Relaxed crystal structures

ScIn5S4 (P63/mmc), relaxed in r2SCAN+rVV10:
{"group": "P6_3/mmc", "cell": {"a": 3.768, "c": 39.309}, "sites": [["Sc", "2a", 0, 0, 0], ["In", "2c", "1/3", "2/3", 0.25], ["In", "4e", 0, 0, 0.0935], ["In", "4f", "1/3", "2/3", 0.657], ["S", "4e", 0, 0, 0.1951], ["S", "4f", "1/3", "2/3", 0.5364]]}

ScIn5S4 (P3m1), relaxed in r2SCAN+rVV10:
{"group": "P3m1", "cell": {"a": 3.7, "c": 21.102}, "sites": [["Sc", "1a", 0, 0, 0], ["S", "1b", "1/3", "2/3", 0.0688], ["In", "1a", 0, 0, 0.1767], ["S", "1c", "2/3", "1/3", 0.3153], ["In", "1b", "1/3", "2/3", 0.3778], ["In", "1b", "1/3", "2/3", 0.509], ["S", "1c", "2/3", "1/3", 0.5708], ["In", "1b", "1/3", "2/3", 0.7139], ["In", "1a", 0, 0, 0.826], ["S", "1c", "2/3", "1/3", 0.9304]]}

ScIn5S4 (Pnnm), relaxed in r2SCAN+rVV10:
{"group": "Pnnm", "cell": {"a": 8.285, "b": 17.136, "c": 3.67}, "sites": [["Sc", "2a", 0, 0, 0], ["In", "2d", 0, 0.5, 0.5], ["In", "4g", 0.6173, 0.3146, 0], ["In", "4g", 0.1458, 0.3468, 0], ["S", "4g", 0.7066, 0.4625, 0], ["S", "4g", 0.8935, 0.1414, 0]]}

ScIn5S4 (Pm), relaxed in r2SCAN+rVV10:
{"group": "Pm", "cell": {"a": 6.532, "b": 3.792, "c": 82.075, "beta": 85.68}, "sites": [["S", "1a", 0.6667, 0, 0], ["S", "1b", 0.1628, 0.5, -0.0007], ["Sc", "1a", -0.0165, 0, 0.0171], ["Sc", "1b", 0.4776, 0.5, 0.0166], ["S", "1a", 0.3012, 0, 0.0337], ["S", "1b", 0.7947, 0.5, 0.0343], ["In", "1a", 0.5996, 0, 0.0582], ["In", "1b", 0.1038, 0.5, 0.0689], ["S", "1a", -0.085, 0, 0.0921], ["S", "1b", 0.4023, 0.5, 0.0927], ["Sc", "1a", 0.2292, 0, 0.1101], ["Sc", "1b", 0.7212, 0.5, 0.1096], ["S", "1a", 0.5487, 0, 0.1267], ["S", "1b", 0.0352, 0.5, 0.1273], ["In", "1a", -0.1554, 0, 0.151], ["In", "1b", 0.3491, 0.5, 0.163], ["S", "1a", 0.1592, 0, 0.1859], ["S", "1b", 0.6463, 0.5, 0.1866], ["Sc", "1a", 0.4732, 0, 0.2039], ["Sc", "1b", -0.0349, 0.5, 0.2034], ["S", "1a", -0.2073, 0, 0.2205], ["S", "1b", 0.2793, 0.5, 0.2211], ["In", "1a", 0.0902, 0, 0.2451], ["In", "1b", 0.5934, 0.5, 0.256], ["S", "1a", 0.3987, 0, 0.2792], ["S", "1b", -0.1081, 0.5, 0.2797], ["Sc", "1a", -0.2862, 0, 0.297], ["Sc", "1b", 0.2096, 0.5, 0.2967], ["S", "1a", 0.033, 0, 0.3136], ["S", "1b", 0.5265, 0.5, 0.3137], ["In", "1b", 0.4825, 0.5, 0.3461], ["In", "1a", 0.0056, 0, 0.3463], ["S", "1a", 0.2926, 0, 0.3845], ["S", "1b", 0.7931, 0.5, 0.3844], ["In", "1a", 0.6131, 0, 0.3996], ["In", "1b", 1.112, 0.5, 0.3997], ["In", "1a", 0.5809, 0, 0.4336], ["In", "1b", 1.0808, 0.5, 0.4337], ["S", "1a", 0.2329, 0, 0.4486], ["S", "1b", 0.7325, 0.5, 0.4486], ["S", "1a", 0.5331, 0, 0.4856], ["S", "1b", 1.0331, 0.5, 0.4856], ["In", "1a", 0.8531, 0, 0.5005], ["In", "1b", 0.3531, 0.5, 0.5005], ["In", "1a", 0.8209, 0, 0.5346], ["In", "1b", 0.3209, 0.5, 0.5346], ["S", "1a", 0.4727, 0, 0.5495], ["S", "1b", 0.9727, 0.5, 0.5495], ["S", "1a", 0.7729, 0, 0.5866], ["S", "1b", 0.2728, 0.5, 0.5866], ["In", "1a", 0.0928, 0, 0.6015], ["In", "1b", 0.5928, 0.5, 0.6015], ["In", "1a", 0.0608, 0, 0.6355], ["In", "1b", 0.5608, 0.5, 0.6355], ["S", "1a", 0.7126, 0, 0.6505], ["S", "1b", 0.2126, 0.5, 0.6505], ["S", "1a", 0.0129, 0, 0.6874], ["S", "1b", 0.5127, 0.5, 0.6876], ["In", "1a", 0.3318, 0, 0.7024], ["In", "1b", 0.8338, 0.5, 0.7024], ["In", "1a", 0.2972, 0, 0.7365], ["In", "1b", 0.8007, 0.5, 0.7364], ["S", "1a", -0.0504, 0, 0.7519], ["S", "1b", 0.4512, 0.5, 0.7516], ["In", "1b", 0.1372, 0.5, 0.7879], ["In", "1b", 0.6487, 0.5, 0.7897], ["In", "1a", 0.364, 0, 0.8131], ["In", "1a", 0.8709, 0, 0.8151], ["In", "1b", 0.3449, 0.5, 0.8424], ["In", "1b", 0.8445, 0.5, 0.8438], ["In", "1a", 0.5687, 0, 0.8679], ["In", "1a", 1.0743, 0, 0.8681], ["In", "1b", 0.2982, 0.5, 0.8928], ["In", "1b", 0.7975, 0.5, 0.8926], ["In", "1a", 0.2703, 0, 0.9215], ["In", "1a", 0.7663, 0, 0.9218], ["In", "1b", -0.0015, 0.5, 0.9455], ["In", "1b", 0.4866, 0.5, 0.9461], ["In", "1a", 0.2115, 0, 0.9718], ["In", "1a", 0.7203, 0, 0.9682]]}

ScInS2 (P21/m), relaxed in r2SCAN+rVV10:
{"group": "P2_1/m", "cell": {"a": 6.407, "b": 3.715, "c": 8.148, "beta": 74.92}, "sites": [["Sc", "2e", 0.7537, 0.25, 0.0019], ["S", "2e", 0.0285, 0.25, 0.1804], ["S", "2e", 0.484, 0.25, 0.8134], ["In", "2e", 0.2665, 0.25, 0.4277]]}

ScIn5S4 (P21/m), relaxed in r2SCAN+rVV10:
{"group": "P2_1/m", "cell": {"a": 6.551, "b": 3.786, "c": 83.511, "beta": 90.86}, "sites": [["In", "2e", 0.2595, 0.75, 0.006], ["S", "2e", 0.0954, 0.25, 0.0288], ["S", "2e", 0.5815, 0.75, 0.0295], ["Sc", "2e", 0.4288, 0.25, 0.0464], ["Sc", "2e", 0.92, 0.75, 0.0458], ["S", "2e", 0.7673, 0.25, 0.0626], ["S", "2e", 0.2534, 0.75, 0.0634], ["In", "2e", 0.089, 0.25, 0.0861], ["In", "2e", 0.6084, 0.75, 0.0982], ["S", "2e", 0.445, 0.25, 0.121], ["S", "2e", 0.9304, 0.75, 0.1217], ["Sc", "2e", 0.7785, 0.25, 0.1386], ["Sc", "2e", 0.2691, 0.75, 0.138], ["S", "2e", 0.1164, 0.25, 0.1548], ["S", "2e", 0.6019, 0.75, 0.1555], ["In", "2e", 0.4332, 0.25, 0.1772], ["S", "2e", 0.7707, 0.25, 0.213], ["S", "2e", 0.2653, 0.75, 0.2134], ["In", "2e", 0.1038, 0.25, 0.2282], ["In", "2e", 0.6046, 0.75, 0.2276], ["In", "2e", 0.1112, 0.25, 0.2615], ["In", "2e", 0.611, 0.75, 0.261], ["S", "2e", 0.7786, 0.25, 0.2758], ["S", "2e", 0.2823, 0.75, 0.276], ["S", "2e", 0.1207, 0.25, 0.3121], ["S", "2e", 0.6203, 0.75, 0.3123], ["In", "2e", 0.456, 0.25, 0.3269], ["In", "2e", 0.9573, 0.75, 0.3267], ["In", "2e", 0.461, 0.25, 0.3603], ["In", "2e", 0.9643, 0.75, 0.3601], ["S", "2e", 0.1314, 0.25, 0.3753], ["S", "2e", 0.6331, 0.75, 0.3752], ["In", "2e", 0.334, 0.75, 0.4093], ["In", "2e", 0.858, 0.75, 0.4121], ["In", "2e", 0.1176, 0.25, 0.4371], ["In", "2e", 0.5965, 0.25, 0.4339], ["In", "2e", 0.3771, 0.75, 0.46], ["In", "2e", 0.8583, 0.75, 0.4586], ["In", "2e", 0.3692, 0.25, 0.4886], ["In", "2e", 0.8766, 0.25, 0.4874]]}

ScIn5S4 (P2/m), relaxed in r2SCAN+rVV10:
{"group": "P2/m", "cell": {"a": 6.562, "b": 3.808, "c": 81.997, "beta": 89.19}, "sites": [["In", "2m", 0.2524, 0, -0.0003], ["In", "2n", 0.9998, 0.5, 0.0244], ["In", "2n", 0.4971, 0.5, 0.0247], ["In", "2m", 0.9699, 0, 0.0532], ["In", "2m", 0.4605, 0, 0.0536], ["In", "2n", 0.7134, 0.5, 0.0769], ["In", "2n", 0.2027, 0.5, 0.0783], ["In", "2m", 0.9428, 0, 0.1039], ["In", "2m", 0.454, 0, 0.1003], ["S", "2m", 0.4153, 0, 0.1321], ["S", "2n", 0.9107, 0.5, 0.1314], ["Sc", "2m", 0.7454, 0, 0.149], ["Sc", "2n", 0.239, 0.5, 0.1485], ["S", "2m", 0.0758, 0, 0.1656], ["S", "2n", 0.5694, 0.5, 0.1661], ["In", "2m", 0.3925, 0, 0.1898], ["In", "2n", 0.9053, 0.5, 0.2004], ["S", "2m", 0.7356, 0, 0.2237], ["S", "2n", 0.2218, 0.5, 0.2244], ["Sc", "2m", 0.0633, 0, 0.2416], ["Sc", "2n", 0.5542, 0.5, 0.2411], ["S", "2m", 0.3952, 0, 0.2581], ["S", "2n", 0.8811, 0.5, 0.2587], ["In", "2m", 0.7047, 0, 0.2811], ["S", "2m", 0.0312, 0, 0.3171], ["S", "2n", 0.5259, 0.5, 0.3174], ["In", "2m", 0.3591, 0, 0.3325], ["In", "2n", 0.8606, 0.5, 0.3319], ["In", "2m", 0.3541, 0, 0.3664], ["In", "2n", 0.8541, 0.5, 0.3659], ["S", "2m", 0.0158, 0, 0.3809], ["S", "2n", 0.5192, 0.5, 0.381], ["S", "2m", 0.3465, 0, 0.4178], ["S", "2n", 0.8467, 0.5, 0.4178], ["In", "2m", 0.678, 0, 0.4326], ["In", "2n", 0.1781, 0.5, 0.4326], ["In", "2m", 0.672, 0, 0.4666], ["In", "2n", 0.1721, 0.5, 0.4666], ["S", "2m", 0.3354, 0, 0.4814], ["S", "2n", 0.8354, 0.5, 0.4814]]}

ScIn5S4 (P-3), relaxed in r2SCAN+rVV10:
{"group": "P-3", "cell": {"a": 6.544, "c": 41.869}, "sites": [["In", "2d", "1/3", "2/3", 0.036], ["In", "6g", 0.8251, 0.6619, 0.032], ["In", "2c", 0, 0, 0.1006], ["In", "6g", 0.5037, -0.0002, 0.1046], ["S", "2c", 0, 0, 0.1629], ["S", "2d", "1/3", "2/3", 0.1608], ["S", "2d", "2/3", "1/3", 0.161], ["Sc", "6g", 0.3341, 0.0002, 0.197], ["S", "6g", 0.67, -0.0002, 0.2289], ["In", "2c", 0, 0, 0.2727], ["S", "6g", 0.3354, 0, 0.3382], ["In", "6g", 0.668, 0, 0.3677], ["In", "6g", 0.6674, 0, 0.4342], ["S", "6g", 0.3339, 0, 0.4634]]}

Sc2S3 (R-3m), relaxed in r2SCAN+rVV10:
{"group": "R-3m", "cell": {"a": 3.714, "c": 26.72}, "sites": [["S", "3a", 0, 0, 0], ["Sc", "6c", 0, 0, 0.3968], ["S", "6c", 0, 0, 0.2242]]}

ScIn5S4 (Pm), relaxed in r2SCAN+rVV10:
{"group": "Pm", "cell": {"a": 6.58, "b": 3.817, "c": 70.628, "beta": 89.32}, "sites": [["In", "1a", 0.2524, 0, 0.9997], ["In", "1a", 0.7489, 0, 0.0006], ["In", "1b", 1.0041, 0.5, 0.0284], ["In", "1b", 0.4999, 0.5, 0.0286], ["In", "1a", 0.9647, 0, 0.0617], ["In", "1a", 0.4538, 0, 0.0621], ["In", "1b", 0.7096, 0.5, 0.089], ["In", "1b", 0.1995, 0.5, 0.0908], ["In", "1a", 0.9407, 0, 0.1202], ["In", "1a", 0.4532, 0, 0.116], ["S", "1a", 0.4153, 0, 0.1527], ["S", "1b", 0.9091, 0.5, 0.152], ["Sc", "1a", 0.7454, 0, 0.1726], ["Sc", "1b", 0.2384, 0.5, 0.1719], ["S", "1a", 0.0764, 0, 0.1915], ["S", "1b", 0.5682, 0.5, 0.1922], ["In", "1a", 0.3872, 0, 0.2183], ["S", "1a", 0.7167, 0, 0.2595], ["S", "1b", 0.2117, 0.5, 0.2599], ["In", "1a", 0.045, 0, 0.2774], ["In", "1b", 0.5467, 0.5, 0.2767], ["In", "1a", 0.0412, 0, 0.3168], ["In", "1b", 0.5414, 0.5, 0.3163], ["S", "1a", 0.7036, 0, 0.3334], ["S", "1b", 0.2068, 0.5, 0.3335], ["S", "1a", 0.0351, 0, 0.3761], ["S", "1b", 0.5353, 0.5, 0.3761], ["In", "1a", 0.3669, 0, 0.3933], ["In", "1b", 0.867, 0.5, 0.3933], ["In", "1a", 0.362, 0, 0.4328], ["In", "1b", 0.8621, 0.5, 0.4328], ["S", "1a", 0.0259, 0, 0.4497], ["S", "1b", 0.5259, 0.5, 0.4497], ["S", "1a", 0.3557, 0, 0.4923], ["S", "1b", 0.8556, 0.5, 0.4923], ["In", "1a", 0.6874, 0, 0.5095], ["In", "1b", 0.1874, 0.5, 0.5095], ["In", "1a", 0.6825, 0, 0.549], ["In", "1b", 0.1825, 0.5, 0.549], ["S", "1a", 0.3463, 0, 0.5659], ["S", "1b", 0.8464, 0.5, 0.5659], ["S", "1a", 1.0057, 0, 0.6085], ["S", "1b", 0.506, 0.5, 0.6084], ["In", "1a", 0.3379, 0, 0.6257], ["In", "1b", 0.8374, 0.5, 0.6258], ["In", "1a", 0.3327, 0, 0.6651], ["In", "1b", 0.8323, 0.5, 0.6652], ["S", "1a", 0.9968, 0, 0.6821], ["S", "1b", 0.496, 0.5, 0.6821], ["S", "1a", 0.6629, 0, 0.7254], ["S", "1b", 0.1467, 0.5, 0.7254], ["Sc", "1a", 0.9904, 0, 0.7424], ["Sc", "1b", 0.4828, 0.5, 0.7417], ["S", "1a", 0.3214, 0, 0.7644], ["S", "1b", 0.7982, 0.5, 0.7663], ["Sc", "1a", 0.6216, 0, 0.7838], ["S", "1a", 0.9311, 0, 0.8086], ["S", "1b", 0.4564, 0.5, 0.807], ["Sc", "1a", 0.2654, 0, 0.8268], ["Sc", "1b", 0.7779, 0.5, 0.8286], ["S", "1a", 0.5944, 0, 0.8471], ["S", "1b", 0.1113, 0.5, 0.8473], ["In", "1a", 0.0658, 0, 0.8804], ["In", "1a", 0.549, 0, 0.884], ["In", "1b", 0.2942, 0.5, 0.9116], ["In", "1b", 0.8017, 0.5, 0.9092], ["In", "1a", 0.0352, 0, 0.9384], ["In", "1a", 0.5493, 0, 0.9383], ["In", "1b", -0.0028, 0.5, 0.9718], ["In", "1b", 0.5014, 0.5, 0.9717]]}

ScIn5S4 (C2/m), relaxed in r2SCAN+rVV10:
{"group": "C2/m", "cell": {"a": 39.107, "b": 7.478, "c": 6.766, "beta": 94.03}, "sites": [["Sc", "2a", 0, 0, 0], ["Sc", "2b", 0, 0.5, 0], ["Sc", "4h", 0, 0.2467, 0.5], ["In", "4i", 0.1015, 0, 0.5644], ["In", "4i", 0.2228, 0, 0.7673], ["In", "4i", 0.2779, 0, 0.2375], ["In", "4i", 0.399, 0, 0.3421], ["In", "8j", 0.1001, 0.2922, 0.2826], ["In", "8j", 0.1252, 0.2097, 0.9182], ["In", "8j", 0.2178, 0.2502, 0.3063], ["S", "4i", 0.0362, 0, 0.6828], ["S", "4i", 0.1817, 0, 0.4525], ["S", "4i", 0.319, 0, 0.5513], ["S", "4i", 0.4649, 0, 0.3173], ["S", "8j", 0.0345, 0.2505, 0.1844], ["S", "8j", 0.19, 0.2493, 0.9478]]}

ScIn5S4 (P2/m), no spin, relaxed in r2SCAN+rVV10:
{"group": "P2/m", "cell": {"a": 19.602, "b": 3.73, "c": 6.808, "beta": 94.01}, "sites": [["Sc", "1a", 0, 0, 0], ["Sc", "1f", 0, 0.5, 0.5], ["In", "2m", 0.202, 0, 0.6098], ["In", "2m", 0.4452, 0, 0.764], ["In", "2n", 0.1997, 0.5, 0.2822], ["In", "2n", 0.2513, 0.5, 0.9146], ["In", "2n", 0.4359, 0.5, 0.3065], ["S", "2m", 0.0711, 0, 0.6833], ["S", "2m", 0.3631, 0, 0.4514], ["S", "2n", 0.0684, 0.5, 0.1847], ["S", "2n", 0.3804, 0.5, 0.9488]]}
